Relaxed crystal structures

PmAg4Cd (F-43m), relaxed in r2SCAN:
{"group": "F-43m", "cell": {"a": 7.873}, "sites": [["Pm", "4a", 0, 0, 0], ["Ag", "16e", 0.6244, 0.6244, 0.6244], ["Cd", "4c", 0.25, 0.25, 0.25]]}

ThAg2Cd (Fm-3m), relaxed in r2SCAN:
{"group": "Fm-3m", "cell": {"a": 7.118}, "sites": [["Th", "4a", 0, 0, 0], ["Ag", "8c", 0.25, 0.25, 0.25], ["Cd", "4b", 0.5, 0.5, 0.5]]}

Ba3Ag3Cd2 (Cmcm), relaxed in r2SCAN:
{"group": "Cmcm", "cell": {"a": 4.946, "b": 12.438, "c": 16.565}, "sites": [["Ba", "4c", 0, 0.1241, 0.25], ["Ba", "8f", 0, 0.4081, 0.104], ["Ag", "4c", 0, 0.8195, 0.25], ["Ag", "8f", 0, 0.1092, 0.0376], ["Cd", "8f", 0, 0.2953, 0.5933]]}

ThAg2Cd (Fm-3m), relaxed in revTPSS:
{"group": "Fm-3m", "cell": {"a": 7.047}, "sites": [["Th", "4a", 0, 0, 0], ["Ag", "8c", 0.25, 0.25, 0.25], ["Cd", "4b", 0.5, 0.5, 0.5]]}

ScAg2Cd (Fm-3m), relaxed in r2SCAN:
{"group": "Fm-3m", "cell": {"a": 6.712}, "sites": [["Sc", "4a", 0, 0, 0], ["Ag", "8c", 0.25, 0.25, 0.25], ["Cd", "4b", 0.5, 0.5, 0.5]]}

LuAg2Cd (Fm-3m), relaxed in r2SCAN:
{"group": "Fm-3m", "cell": {"a": 6.844}, "sites": [["Lu", "4a", 0, 0, 0], ["Ag", "8c", 0.25, 0.25, 0.25], ["Cd", "4b", 0.5, 0.5, 0.5]]}

PmAg2Cd (Fm-3m), relaxed in r2SCAN:
{"group": "Fm-3m", "cell": {"a": 7.048}, "sites": [["Pm", "4a", 0, 0, 0], ["Ag", "8c", 0.25, 0.25, 0.25], ["Cd", "4b", 0.5, 0.5, 0.5]]}

LaAg2Cd (Fm-3m), relaxed in r2SCAN:
{"group": "Fm-3m", "cell": {"a": 7.203}, "sites": [["La", "4a", 0, 0, 0], ["Ag", "8c", 0.25, 0.25, 0.25], ["Cd", "4b", 0.5, 0.5, 0.5]]}

LiAg5Cd4 (P-1), relaxed in r2SCAN:
{"group": "P-1", "cell": {"a": 5.041, "b": 5.824, "c": 6.753, "alpha": 77.31, "beta": 74.18, "gamma": 75.71}, "sites": [["Li", "1a", 0, 0, 0], ["Ag", "1c", 0, 0.5, 0], ["Ag", "2i", 0.201, 0.8029, 0.6018], ["Ag", "2i", 0.4034, 0.6009, 0.1977], ["Cd", "2i", 0.1943, 0.3019, 0.6087], ["Cd", "2i", 0.3947, 0.1061, 0.1969]]}
